Relaxed point defects in C5H8O4 (P21/c)

Each is one defect in a periodic cell, named by the atoms that it adds and removes. Nearby atoms may have rearranged, and its site needn't be the most stable one. Unless it was free, the lattice is the bulk crystal's, which may come from another functional.

B in place of one C atom (BC39H64O32, charge -1), loosely relaxed in r2SCAN+rVV10:
136
Lattice="0 8.6978 0 -0.8802 0 8.8146 16.1358 0 -0.1287" pbc="T T T"
H 8.886 1.038 -0.007
H 8.869 5.369 0.004
O 11.427 1.77 0.226
O 11.414 6.101 0.236
C 12.754 1.681 0.268
C 12.741 6.025 0.279
O 1.358 1.66 0.55
C 2.728 1.65 0.543
O 1.453 5.994 0.491
C 2.78 5.984 0.576
H 10.944 4.168 0.814
H 10.963 8.53 0.802
O 13.385 0.895 0.943
C 9.259 1.173 1.012
H 15.861 5.193 1.043
O 13.377 5.252 0.965
C 9.242 5.512 1.021
H 15.79 0.816 1.108
C 10.725 0.851 1.116
H 1.115 4.042 1.114
C 10.707 5.188 1.127
O 3.338 0.825 1.222
H 1.061 8.394 1.189
H 9.065 2.205 1.317
O 3.45 5.331 1.347
H 9.053 6.546 1.322
C 0.723 0.709 1.418
C 0.788 5.053 1.365
H 8.692 0.51 1.673
H 8.675 4.852 1.684
H 14.762 3.143 1.923
H 14.745 7.49 1.935
H 4.547 3.147 1.997
H 11.109 1.008 2.123
H 11.094 5.346 2.133
H 4.546 7.577 2.079
H 6.947 2.587 2.432
H 1.035 5.287 2.401
H 0.966 0.931 2.458
H 6.951 6.992 2.526
H 6.612 4.288 2.805
H 6.608 8.693 2.904
C 14.975 2.927 2.97
C 4.926 2.977 3.005
O 12.257 3.046 3.038
C 14.964 7.273 2.98
O 12.248 7.408 3.034
C 6.403 3.257 3.104
C 4.922 7.372 3.079
H 14.67 1.909 3.211
H 14.661 6.254 3.223
C 6.397 7.659 3.194
H 4.663 1.962 3.315
H -0.113 3.101 3.338
H -0.124 7.451 3.343
O 2.269 3.03 3.359
H 4.666 6.347 3.358
O 2.246 7.438 3.354
C 12.918 3.795 3.73
C 12.91 8.15 3.735
O 14.236 3.859 3.807
O 14.228 8.206 3.82
O 4.274 3.911 3.914
C 2.952 3.828 3.965
C 2.923 8.206 4.002
O 4.25 8.276 4
H 6.768 3.108 4.125
H 6.752 7.503 4.216
H 8.443 1.169 4.41
H 8.449 5.522 4.396
O 10.981 4.761 4.647
O 10.975 0.421 4.652
C 12.303 0.49 4.687
C 12.308 4.836 4.678
O 1.064 4.819 4.894
C 2.389 4.889 4.912
O 1.034 0.493 4.972
C 2.361 0.546 4.975
H 10.521 2.358 5.231
H 10.531 6.699 5.228
O 12.95 5.618 5.347
C 8.807 1.028 5.431
O 12.946 1.265 5.363
C 8.811 5.375 5.417
C 10.274 1.34 5.541
H 15.46 5.558 5.491
O 3.071 5.671 5.539
C 10.279 5.681 5.535
O 3.05 1.292 5.634
H 15.458 1.308 5.552
H 0.736 2.438 5.688
H 8.605 4.343 5.715
H 0.697 6.725 5.66
H 8.607 8.694 5.732
C 0.384 5.694 5.829
C 0.386 1.423 5.878
H 8.24 1.692 6.09
H 8.245 6.038 6.08
H 14.358 3.336 6.337
H 14.306 7.684 6.33
H 10.656 1.177 6.549
H 4.216 3.433 6.495
H 10.656 5.514 6.544
H 4.076 7.783 6.583
H 0.653 5.365 6.835
H 0.637 1.157 6.905
H 6.635 3.875 6.963
H 6.484 8.319 6.994
H 6.201 2.189 7.333
O 11.851 3.47 7.439
C 14.577 3.563 7.38
H 6.131 6.617 7.368
O 11.821 7.802 7.433
C 14.538 7.905 7.372
C 4.565 3.57 7.522
H 14.258 0.234 7.611
C 6.038 3.233 7.623
H 14.267 4.584 7.606
C 4.462 7.955 7.587
O 1.717 3.67 7.742
H -0.552 7.711 7.729
O 1.803 7.698 7.671
C 5.937 7.652 7.667
H -0.504 3.396 7.752
H 4.378 4.617 7.792
H 4.211 0.275 7.9
C 12.503 2.715 8.137
C 12.474 7.058 8.139
O 13.818 2.643 8.221
O 13.791 6.992 8.223
O 3.854 2.705 8.39
B 2.445 2.815 8.376
C 2.474 7.001 8.403
O 3.799 7.016 8.483
H 6.396 3.359 8.65
H 6.315 7.799 8.683

B in place of one C atom (BC39H64O32, atomic moments summing to 0.8 μB), loosely relaxed in r2SCAN+rVV10:
136
Lattice="0 8.6978 0 -0.8802 0 8.8146 16.1358 0 -0.1287" pbc="T T T"
H 8.906 0.985 0.034
H 8.894 5.369 0.019
O 11.425 1.739 0.271
C 12.748 1.668 0.292
C 12.746 6.023 0.288
O 11.422 6.098 0.259
C 2.68 1.647 0.545
O 1.361 1.682 0.503
C 2.779 6.008 0.548
O 1.455 6.069 0.484
H 10.959 4.164 0.848
H 10.981 8.498 0.863
O 13.409 0.896 0.958
H 15.743 0.901 1.029
O 13.403 5.252 0.958
H 15.826 5.308 0.999
C 9.255 5.509 1.041
C 9.266 1.13 1.056
H 1.055 4.129 1.131
H 0.975 8.422 1.13
C 10.733 0.82 1.169
O 3.349 0.899 1.232
C 10.72 5.185 1.155
O 3.436 5.266 1.247
H 9.068 6.545 1.341
C 0.662 0.741 1.373
H 9.068 2.164 1.352
C 0.743 5.15 1.352
H 8.701 0.468 1.719
H 8.685 4.85 1.702
H 14.699 3.204 1.883
H 14.7 7.519 1.899
H 4.602 3.2 2.066
H 4.603 7.504 2.144
H 11.114 0.993 2.174
H 11.102 5.353 2.162
H 0.903 0.971 2.411
H 0.974 5.391 2.39
H 7.005 2.672 2.569
H 7.018 7.014 2.604
C 14.932 2.962 2.92
H 6.628 4.365 2.94
C 14.934 7.29 2.939
H 6.639 0.013 2.957
O 12.239 3.065 3.046
H 14.62 1.941 3.141
C 4.96 3.017 3.079
O 12.244 7.409 3.055
C 6.426 3.328 3.226
H 14.623 6.271 3.17
C 4.984 7.354 3.154
H -0.15 3.12 3.27
O 2.271 3.055 3.298
H -0.147 7.448 3.286
O 2.304 7.439 3.326
C 6.449 7.677 3.263
H 4.711 1.994 3.37
H 4.744 6.336 3.472
C 12.9 3.816 3.733
C 12.906 8.161 3.741
O 14.224 3.882 3.79
O 14.23 8.221 3.8
C 2.928 3.832 3.961
O 4.249 3.922 3.974
C 2.957 8.207 4.004
O 4.28 8.277 4.039
H 6.763 3.176 4.255
H 6.812 7.543 4.285
H 8.463 1.184 4.416
H 8.456 5.533 4.413
O 10.984 0.431 4.673
C 12.308 0.502 4.698
O 10.977 4.78 4.668
C 12.301 4.85 4.695
O 1.024 0.467 4.894
O 1.002 4.815 4.857
C 2.326 4.849 4.939
C 2.347 0.542 4.959
H 10.532 2.369 5.257
H 10.526 6.716 5.258
C 8.816 1.038 5.44
H 15.387 1.215 5.403
O 12.966 1.275 5.365
C 8.81 5.384 5.437
O 12.958 5.62 5.366
H 15.382 5.564 5.404
H 0.609 6.746 5.541
O 2.999 1.302 5.645
C 10.283 1.35 5.563
H 0.609 2.405 5.55
C 10.276 5.696 5.561
H 8.618 0.004 5.735
H 8.613 4.348 5.727
O 2.986 5.564 5.665
C 0.301 5.72 5.749
C 0.303 1.38 5.761
H 8.247 1.7 6.1
H 8.239 6.042 6.1
H 14.253 3.321 6.287
H 14.261 7.658 6.285
H 4.364 3.354 6.498
H 4.15 7.69 6.526
H 10.657 1.181 6.572
H 10.65 5.524 6.57
H 0.532 1.136 6.798
H 0.545 5.46 6.779
H 6.562 8.222 6.995
H 6.765 3.77 7.075
C 14.488 3.566 7.323
C 14.5 7.904 7.32
H 6.294 2.097 7.447
H 6.188 6.527 7.37
H 14.195 0.231 7.535
C 4.683 3.511 7.53
O 11.801 3.457 7.462
H 14.173 4.587 7.542
O 11.808 7.808 7.451
C 4.525 7.877 7.532
C 6.132 3.146 7.715
H -0.591 3.417 7.667
O 1.727 3.515 7.714
C 5.991 7.564 7.658
H -0.582 7.741 7.665
O 1.841 7.793 7.714
H 4.28 0.206 7.819
H 4.484 4.552 7.804
C 12.463 2.704 8.146
C 12.465 7.056 8.14
O 13.788 2.644 8.196
O 13.79 6.992 8.197
B 2.563 2.746 8.35
O 3.908 2.647 8.395
C 2.499 7.034 8.396
O 3.822 6.972 8.437
H 6.344 7.716 8.681
H 6.443 3.288 8.754

B in place of one C atom (BC39H64O32, charge +1), loosely relaxed in r2SCAN+rVV10:
136
Lattice="0 8.6978 0 -0.8802 0 8.8146 16.1358 0 -0.1287" pbc="T T T"
H 7.501 3.062 -0.03
C 2.836 5.973 0.036
H 7.252 7.883 -0.034
C 2.624 1.979 0.059
O 3.401 4.861 0.111
O 1.325 1.704 0.187
C 12.651 1.519 0.328
O 11.331 1.615 0.35
C 12.72 5.902 0.255
O 11.401 6.008 0.253
H 8.733 1.165 0.42
H 8.789 5.847 0.389
H 10.66 4.112 0.612
O 1.692 6.249 0.559
O 3.517 1.549 0.755
H 15.999 5.439 0.822
H 1.206 4.223 0.89
O 13.393 5.109 0.883
H 10.758 8.401 0.898
O 13.33 0.747 0.977
H 16 0.798 1.125
C 10.677 5.082 1.118
C 0.892 5.208 1.229
H 1.393 8.556 1.153
C 10.66 0.721 1.285
C 0.952 0.847 1.289
C 9.307 5.668 1.336
C 9.233 1.184 1.392
H 9.193 2.201 1.794
H 14.561 3.205 1.757
H 14.682 7.472 1.812
H 8.709 4.971 1.933
H 9.386 6.612 1.884
H 8.693 0.521 2.075
H 11.225 4.984 2.051
H 4.557 7.126 2.139
H 11.176 0.791 2.238
H 1.303 1.295 2.22
H 1.065 5.327 2.297
H 4.539 3.389 2.43
H 7.022 6.999 2.535
H 6.459 8.675 2.678
C 14.85 2.905 2.763
C 14.859 7.145 2.837
H 14.554 1.87 2.941
H 6.965 2.904 2.91
O 12.194 2.95 3.038
H 14.485 6.129 2.967
O 12.181 7.21 3.043
H -0.22 3.055 3.059
C 4.981 7.191 3.146
C 6.403 7.68 3.128
O 2.222 3.276 3.245
H -0.224 7.228 3.234
C 4.903 3.053 3.404
H 4.689 1.986 3.505
H 6.514 4.478 3.582
H 4.865 6.222 3.641
C 6.341 3.401 3.659
C 12.859 3.7 3.718
O 14.19 3.774 3.719
O 2.373 6.845 3.724
C 12.841 7.977 3.71
O 14.171 8.044 3.736
O 4.196 8.176 3.886
H 6.815 7.726 4.139
C 2.919 7.88 4.069
C 2.804 3.709 4.216
H 8.592 5.824 4.316
H 8.483 1.224 4.387
O 4.099 3.727 4.443
H 6.663 3.064 4.647
O 10.939 0.256 4.677
C 12.26 0.33 4.669
O 10.961 4.673 4.686
C 12.28 4.724 4.705
O 0.902 0.149 4.79
C 2.211 0.336 4.793
O 0.874 4.777 4.951
H 0.354 2.138 5.058
H 15.225 0.898 5.204
O 12.943 1.11 5.304
O 2.807 1.275 5.279
H 10.605 2.201 5.334
C 2.036 4.41 5.341
H 15.14 5.413 5.331
C 8.821 5.493 5.332
C 8.797 0.992 5.409
O 12.965 5.47 5.381
H 10.691 6.592 5.441
C 0.13 1.163 5.493
H 8.462 4.468 5.462
C 10.277 1.19 5.585
C 10.295 5.59 5.61
H 8.51 8.661 5.645
H 0.334 6.623 5.679
C 0.017 5.589 5.818
H 8.284 6.139 6.036
H 8.272 1.664 6.094
H 14.087 3.094 6.243
H 14.203 7.678 6.308
H 0.407 1.149 6.546
O 2.491 4.675 6.488
H 10.606 0.946 6.595
H 5.237 4.769 6.641
H 10.551 5.266 6.619
H 4.213 8.475 6.661
H 0.14 5.266 6.851
H 6.586 2.688 7.051
H 6.272 7.13 7.172
H 6.612 0.162 7.325
C 14.341 3.369 7.267
O 11.788 7.709 7.44
C 14.441 7.885 7.352
O 11.685 3.281 7.463
H 14.019 4.393 7.464
O 1.852 7.918 7.454
H 14.109 0.193 7.612
H -0.735 3.224 7.592
H 7.446 4.126 7.633
C 5.296 4.295 7.631
B 2.908 3.77 7.714
H -0.632 7.76 7.684
C 6.041 8.03 7.749
C 4.576 8.358 7.683
O 1.867 2.822 7.825
O 4.195 3.384 7.77
C 6.566 3.497 7.785
C 12.436 6.955 8.131
C 2.55 7.174 8.108
C 12.347 2.537 8.153
O 13.677 2.468 8.178
O 13.769 6.916 8.193
H 4.302 0.55 8.255
O 3.85 7.22 8.299
H 5.221 5.076 8.396

N in place of one C atom (C39H64NO32, charge +1), loosely relaxed in r2SCAN+rVV10:
136
Lattice="0 8.6978 0 -0.8802 0 8.8146 16.1358 0 -0.1287" pbc="T T T"
H 7.067 3.271 -0.005
H 8.953 5.24 -0.014
H 9.298 0.823 0.051
O 11.787 1.65 0.324
C 13.091 1.637 0.288
C 12.78 6.005 0.295
O 11.46 6.058 0.268
O 1.212 1.668 0.409
C 2.586 1.647 0.602
C 2.678 6.084 0.564
O 1.355 6.269 0.606
H 11.046 4.11 0.846
O 13.842 0.897 0.926
H 15.645 0.874 0.941
H 0.845 8.455 0.945
O 13.455 5.248 0.964
C 9.295 5.402 1.012
H 15.72 5.435 1.033
H 11.37 8.423 0.978
C 9.622 1.016 1.078
H 0.96 4.278 1.068
O 3.3 5.208 1.121
N 0.549 0.712 1.233
C 11.094 0.746 1.241
C 10.767 5.122 1.152
H 9.391 2.054 1.338
H 9.073 6.435 1.298
O 3.131 0.962 1.416
C 0.636 5.27 1.382
H 8.738 4.733 1.675
H 9.064 0.359 1.751
H 14.71 3.355 1.875
H 14.641 7.451 1.937
H 4.582 3.171 2.119
H 4.626 7.454 2.09
H 0.814 0.854 2.226
H 11.445 0.985 2.241
H 11.128 5.302 2.164
H 0.864 5.409 2.439
H 6.988 2.644 2.636
H 7.021 6.964 2.642
C 14.955 3.063 2.897
H 6.62 4.346 2.972
C 14.922 7.265 2.975
H 6.639 8.665 2.968
H 14.636 2.034 3.077
C 4.944 3.007 3.135
O 12.294 3.076 3.082
C 4.971 7.311 3.115
O 12.261 7.375 3.135
O 2.259 7.508 3.132
H -0.124 3.21 3.243
H 14.627 6.25 3.244
O 2.234 3.127 3.291
C 6.41 3.317 3.278
H -0.152 7.424 3.283
C 6.432 7.635 3.275
H 4.718 6.299 3.44
H 4.693 1.992 3.451
C 12.926 3.847 3.77
O 14.255 3.942 3.806
C 12.914 8.146 3.804
O 14.246 8.216 3.829
C 2.92 8.232 3.856
C 2.909 3.882 3.967
O 4.228 3.933 4.011
O 4.233 8.244 3.967
H 6.747 3.181 4.308
H 6.758 7.504 4.31
H 8.475 5.509 4.443
H 8.483 1.18 4.472
O 0.982 0.621 4.6
O 11.004 0.427 4.737
O 10.993 4.764 4.716
C 12.311 4.863 4.744
C 12.323 0.502 4.754
C 2.303 0.579 4.793
O 0.998 4.894 4.874
C 2.326 4.94 4.919
H 15.342 1.295 5.208
H 10.553 2.376 5.283
H 10.53 6.695 5.323
O 13.001 1.28 5.396
H 0.549 2.505 5.392
O 12.972 5.636 5.409
H 15.395 5.667 5.441
C 8.839 1.048 5.497
C 0.261 1.465 5.543
C 8.815 5.36 5.472
H 0.62 6.849 5.496
O 2.925 1.238 5.595
C 10.306 1.365 5.614
O 2.994 5.694 5.597
C 10.281 5.672 5.615
C 0.32 5.83 5.748
H 8.641 0.018 5.809
H 8.607 4.326 5.765
H 8.271 1.72 6.149
H 8.242 6.026 6.124
H 14.343 3.436 6.2
H 14.235 7.601 6.239
H 4.102 7.718 6.498
H 0.529 1.151 6.552
H 10.683 1.217 6.626
H 4.042 3.241 6.598
H 10.645 5.489 6.626
H 0.591 5.611 6.782
H 6.513 8.19 7.013
H 6.444 3.758 7.125
C 14.627 3.677 7.224
C 14.486 7.891 7.258
H 14.164 0.222 7.424
H 6.108 6.503 7.381
H 6.061 2.069 7.503
O 11.974 3.427 7.48
H -0.438 3.582 7.503
H 14.264 4.672 7.482
O 11.821 7.829 7.496
C 4.464 7.88 7.512
C 4.4 3.434 7.609
H -0.586 7.756 7.578
O 1.696 3.368 7.71
C 5.922 7.542 7.667
H 4.224 0.204 7.818
C 5.858 3.107 7.78
H 4.149 4.458 7.897
O 1.772 8.017 7.911
C 12.702 2.703 8.121
O 14.031 2.702 8.118
O 13.815 6.999 8.182
C 12.482 7.058 8.156
C 2.341 2.634 8.426
O 3.725 6.964 8.387
O 3.65 2.54 8.509
C 2.423 7.141 8.459
H 6.26 7.691 8.697

N in place of one C atom (C39H64NO32, charge -1), loosely relaxed in r2SCAN+rVV10:
136
Lattice="0 8.6978 0 -0.8802 0 8.8146 16.1358 0 -0.1287" pbc="T T T"
O 11.395 1.791 0.213
O 11.397 6.158 0.217
C 12.719 1.711 0.267
C 12.719 6.065 0.266
C 2.873 1.704 0.545
O 1.543 1.764 0.509
O 1.408 6.027 0.59
C 2.738 5.954 0.618
H 10.89 4.227 0.779
C 9.204 1.134 0.866
O 13.354 5.283 0.943
C 9.208 5.607 0.943
H 10.986 8.575 0.909
O 13.359 0.946 0.958
H 8.947 2.185 1.02
C 10.669 0.902 1.117
H 15.934 0.996 1.064
C 10.662 5.25 1.091
H 15.811 5.238 1.147
O 3.546 0.942 1.205
H 1.059 4.076 1.247
H 9.034 6.644 1.242
H 1.18 8.536 1.229
O 3.406 5.188 1.275
C 0.857 0.863 1.415
C 0.736 5.093 1.472
H 8.601 0.546 1.565
H 8.599 4.961 1.581
H 5.995 2.14 1.681
H 14.728 3.184 1.932
H 14.692 7.579 1.913
H 10.966 1.164 2.133
H 11.028 5.398 2.107
H 4.51 7.35 2.26
H 1.101 1.158 2.435
H 0.993 5.325 2.506
N 6.191 2.116 2.681
H 7.983 3.235 2.726
H 6.51 4.256 2.739
H 6.897 6.783 2.733
C 14.95 2.965 2.977
O 12.239 3.114 3.017
O 12.223 7.44 3.012
C 14.926 7.359 2.954
H 5.269 2.211 3.124
C 6.943 3.3 3.079
H 6.549 8.496 3.125
H 14.633 1.949 3.213
H 14.644 6.333 3.191
H -0.133 3.126 3.345
C 4.872 7.173 3.273
O 2.2 7.49 3.288
H -0.163 7.552 3.309
C 6.345 7.455 3.4
O 2.091 2.922 3.462
H 4.589 6.163 3.586
C 12.896 3.851 3.725
C 12.861 8.195 3.717
O 14.215 3.899 3.816
O 14.18 8.271 3.807
C 2.874 8.161 4.047
C 2.908 3.635 4.094
H 6.974 3.338 4.172
O 4.154 3.553 4.169
O 4.192 8.121 4.153
H 8.304 1.065 4.369
H 6.691 7.28 4.423
H 8.399 5.46 4.482
O 10.904 0.447 4.601
O 10.963 4.815 4.645
C 12.228 0.532 4.661
C 12.288 4.892 4.676
O 0.961 0.487 4.925
O 0.953 4.774 4.95
C 2.293 0.488 5.03
C 2.302 4.794 4.955
H 10.351 2.38 5.092
H 10.463 6.747 5.201
O 12.858 1.309 5.347
C 8.712 0.97 5.379
O 12.932 5.668 5.351
H 15.364 1.273 5.49
C 10.161 1.367 5.458
C 8.806 5.362 5.49
H 15.38 5.647 5.47
C 10.263 5.729 5.542
H 0.652 6.762 5.508
H 0.605 2.434 5.552
O 2.943 5.622 5.577
H 8.58 8.635 5.716
O 2.945 1.141 5.812
C 0.291 1.42 5.804
H 8.655 4.333 5.829
C 0.312 5.762 5.78
H 8.125 1.619 6.037
H 8.242 6.026 6.152
H 14.294 3.389 6.321
H 14.285 7.755 6.33
H 4.159 3.382 6.415
H 10.566 1.277 6.467
H 10.685 5.6 6.537
H 4.055 7.658 6.573
H 0.553 1.195 6.838
H 6.543 3.931 6.792
H 0.556 5.574 6.827
H 6.463 8.194 6.996
H 6.22 2.249 7.238
O 11.813 3.494 7.424
C 4.542 3.574 7.418
C 14.52 3.6 7.366
H 6.111 6.497 7.376
O 11.816 7.862 7.44
C 14.517 7.959 7.375
C 6.017 3.29 7.505
H 14.224 0.281 7.628
H 14.229 4.622 7.611
C 4.444 7.839 7.573
H -0.567 3.417 7.723
O 1.878 3.51 7.738
H 4.285 4.594 7.713
C 5.913 7.532 7.673
H -0.571 7.774 7.728
O 1.77 7.77 7.816
H 4.201 0.163 7.872
C 12.459 2.742 8.126
C 12.463 7.104 8.135
O 13.78 2.675 8.209
O 13.782 7.029 8.215
C 2.563 2.739 8.381
O 3.887 2.664 8.355
H 6.41 3.482 8.508
O 3.766 6.927 8.486
C 2.441 7.001 8.475
H 8.048 0.854 8.661
H 7.993 5.48 8.725
H 6.283 7.685 8.69

N in place of one C atom (C39H64NO32, atomic moments summing to 0.8 μB), loosely relaxed in r2SCAN+rVV10:
136
Lattice="0 8.6978 0 -0.8802 0 8.8146 16.1358 0 -0.1287" pbc="T T T"
H 9.017 0.921 0.111
H 8.864 5.399 0.091
O 1.482 1.956 0.153
O 11.536 1.695 0.326
C 12.855 1.663 0.346
C 2.749 1.786 0.266
C 12.743 5.993 0.325
O 11.42 6.067 0.297
O 1.422 6.045 0.491
C 2.75 5.968 0.535
H 10.929 4.119 0.812
H 11.108 8.456 0.934
O 13.545 0.925 1.029
O 3.372 0.988 0.969
O 13.396 5.209 0.985
H 15.802 5.283 1.023
C 9.382 1.067 1.131
H 1.029 4.101 1.139
C 9.256 5.487 1.108
C 10.855 0.777 1.235
H 15.758 0.963 1.243
C 10.716 5.13 1.168
O 3.399 5.21 1.23
H 9.171 2.096 1.436
C 0.721 5.124 1.363
H 9.099 6.511 1.458
N 0.559 0.851 1.744
H 1.05 8.666 1.677
H 8.833 0.392 1.795
H 8.69 4.811 1.756
H 14.661 3.25 1.987
H 14.653 7.442 1.955
H 4.605 7.709 1.976
H 4.472 2.964 2.057
H 11.237 0.962 2.237
H 11.123 5.245 2.171
H 0.921 1.514 2.421
H 0.96 5.366 2.4
H 6.913 2.573 2.457
H 6.983 7.02 2.468
H 6.496 4.276 2.737
C 14.884 3.008 3.026
C 14.91 7.226 2.992
C 4.944 7.405 2.967
H 6.667 8.688 2.984
C 4.888 2.891 3.061
O 12.197 3.07 3.142
C 6.347 3.255 3.099
H 4.649 6.369 3.146
O 12.231 7.366 3.111
O 2.265 7.573 3.091
H 14.581 1.983 3.245
H 14.608 6.208 3.241
C 6.416 7.639 3.169
O 2.196 2.957 3.332
H -0.169 7.393 3.314
H -0.203 3.181 3.39
H 4.686 1.891 3.453
C 12.842 3.834 3.831
C 12.898 8.113 3.799
C 2.874 3.776 3.925
O 4.19 3.854 3.909
O 14.166 3.92 3.889
C 2.931 8.233 3.869
O 4.25 8.236 3.946
O 14.222 8.165 3.856
H 6.744 3.182 4.116
H 6.723 7.381 4.186
H 8.49 1.214 4.4
H 8.435 5.635 4.385
O 10.983 0.398 4.725
O 10.909 4.79 4.744
C 12.306 0.463 4.751
C 2.305 4.879 4.824
C 12.231 4.864 4.786
O 1.021 0.445 4.853
C 2.346 0.502 4.903
O 0.981 4.775 4.873
H 10.56 2.346 5.297
C 8.81 1.059 5.434
O 12.97 1.238 5.408
H 15.406 1.18 5.438
C 8.727 5.441 5.42
H 15.382 5.572 5.431
O 2.987 5.714 5.377
H 10.487 6.723 5.371
O 12.88 5.636 5.463
H 0.624 6.737 5.5
O 3.016 1.209 5.623
C 10.281 1.334 5.598
H 0.646 2.348 5.622
C 10.194 5.703 5.629
H 8.576 0.03 5.722
H 8.488 4.401 5.659
C 0.308 5.722 5.743
C 0.327 1.318 5.785
H 8.24 1.735 6.077
H 8.139 6.092 6.074
H 14.272 3.335 6.299
H 4.422 3.441 6.418
H 14.28 7.685 6.372
H 4.133 7.635 6.504
H 10.626 1.159 6.617
H 10.514 5.49 6.65
H 0.568 1.016 6.803
H 0.574 5.492 6.774
H 6.522 8.237 6.997
H 6.826 3.834 7.076
C 14.533 3.593 7.326
H 6.346 2.145 7.351
H 6.193 6.542 7.404
C 14.51 7.91 7.414
O 11.844 3.418 7.486
O 2.068 3.622 7.465
C 4.733 3.558 7.458
H 14.213 4.612 7.544
C 4.487 7.842 7.514
O 11.805 7.822 7.537
H 14.208 0.235 7.644
O 1.812 7.689 7.642
C 6.175 3.179 7.664
H -0.543 3.444 7.65
C 5.961 7.578 7.668
H 4.207 0.164 7.791
H 4.509 4.581 7.773
H -0.574 7.74 7.766
C 12.534 2.699 8.179
O 13.858 2.674 8.225
C 2.62 2.795 8.165
C 12.463 7.051 8.205
O 3.938 2.648 8.267
O 13.787 6.982 8.266
O 3.796 6.93 8.422
C 2.473 6.975 8.365
H 6.455 3.272 8.717
H 6.297 7.761 8.693

N in place of one C atom (C39H64NO32, charge +1), loosely relaxed in HSE06:
136
Lattice="0 8.6978 0 -0.8802 0 8.8146 16.1358 0 -0.1287" pbc="T T T"
H 8.886 5.3 -0.066
H 7.216 7.635 -0.058
H 9.241 0.86 -0.041
H 7.115 3.244 0.081
O 11.404 6.051 0.221
C 13.035 1.638 0.301
O 11.735 1.652 0.304
C 12.715 6.013 0.28
O 1.26 1.677 0.411
C 2.626 1.664 0.604
C 2.723 6.081 0.571
O 1.413 6.276 0.616
H 10.949 4.119 0.777
O 13.779 0.92 0.95
H 15.709 0.911 0.94
H 0.871 8.484 0.93
C 9.542 1.045 0.993
O 13.387 5.279 0.964
C 9.233 5.433 0.96
H 15.761 5.478 1.004
H 11.268 8.447 0.959
H 0.975 4.305 1.073
C 10.698 5.134 1.087
O 3.328 5.196 1.117
N 0.6 0.743 1.219
C 11.005 0.778 1.194
H 9.291 2.074 1.26
H 9.018 6.457 1.272
O 3.159 0.992 1.426
C 0.669 5.304 1.372
H 8.971 0.376 1.64
H 8.673 4.753 1.605
H 14.719 3.385 1.892
H 14.62 7.493 1.937
H 11.054 5.289 2.103
H 0.861 0.868 2.21
H 11.318 1.015 2.206
H 4.639 3.185 2.178
H 4.68 7.434 2.152
H 0.87 5.438 2.432
H 7.035 2.669 2.686
H 7.074 6.998 2.69
C 14.94 3.11 2.922
H 6.67 4.372 2.988
C 14.887 7.309 2.976
H 6.673 8.696 2.973
H 14.647 2.076 3.097
O 12.276 3.089 3.059
O 12.231 7.391 3.111
O 2.329 7.524 3.15
C 5.002 3.034 3.193
H 14.617 6.286 3.229
C 5.031 7.324 3.176
O 2.307 3.15 3.315
H -0.147 3.273 3.286
C 6.463 3.353 3.317
H -0.191 7.481 3.294
C 6.483 7.675 3.31
H 4.771 2.016 3.508
H 4.809 6.311 3.516
C 12.894 3.857 3.75
O 14.211 3.968 3.801
C 12.873 8.158 3.782
O 14.193 8.232 3.82
C 2.981 8.228 3.888
C 2.971 3.892 4.002
O 4.283 8.239 4.011
O 4.281 3.94 4.059
H 6.81 3.239 4.344
H 6.821 7.579 4.341
H 8.433 1.123 4.384
H 8.433 5.46 4.373
O 1.039 0.593 4.626
O 10.957 0.429 4.69
C 12.267 0.499 4.731
O 10.948 4.764 4.67
C 12.257 4.857 4.72
C 2.348 0.558 4.828
O 1.049 4.876 4.893
C 2.365 4.934 4.948
H 15.379 1.234 5.184
H 10.463 2.364 5.201
H 10.459 6.676 5.271
C 8.778 1.016 5.413
O 12.933 1.264 5.386
H 0.56 2.454 5.417
C 8.764 5.333 5.404
O 12.903 5.614 5.404
H 15.426 5.616 5.418
C 0.289 1.409 5.546
C 10.236 1.351 5.537
H 0.623 6.814 5.495
O 2.959 1.209 5.633
C 10.223 5.649 5.552
O 3.011 5.692 5.628
H 8.554 4.309 5.715
C 0.344 5.791 5.74
H 8.587 8.69 5.74
H 8.196 1.691 6.043
H 8.184 6.009 6.036
H 14.331 3.395 6.224
H 14.201 7.573 6.239
H 0.522 1.095 6.561
H 10.599 1.23 6.555
H 4.151 3.236 6.639
H 10.575 5.473 6.565
H 4.182 7.724 6.573
H 0.594 5.585 6.779
H 6.578 8.181 7.092
C 14.604 3.63 7.249
H 6.522 3.739 7.223
C 14.441 7.853 7.261
H 14.147 0.192 7.415
H 6.179 6.49 7.411
O 11.956 3.408 7.484
H -0.464 3.523 7.53
H 14.264 4.633 7.495
O 11.779 7.829 7.487
H 6.141 2.05 7.588
H -0.636 7.698 7.587
C 4.538 7.865 7.591
O 1.758 3.343 7.698
C 4.475 3.411 7.663
C 5.99 7.517 7.728
H 4.32 0.189 7.901
C 5.925 3.083 7.863
H 4.237 4.437 7.943
O 1.845 7.999 7.935
C 12.667 2.689 8.132
O 13.989 2.682 8.137
C 12.43 7.054 8.14
O 13.752 6.988 8.17
C 2.399 2.628 8.423
O 3.787 6.966 8.443
O 3.698 2.537 8.528
C 2.491 7.134 8.488
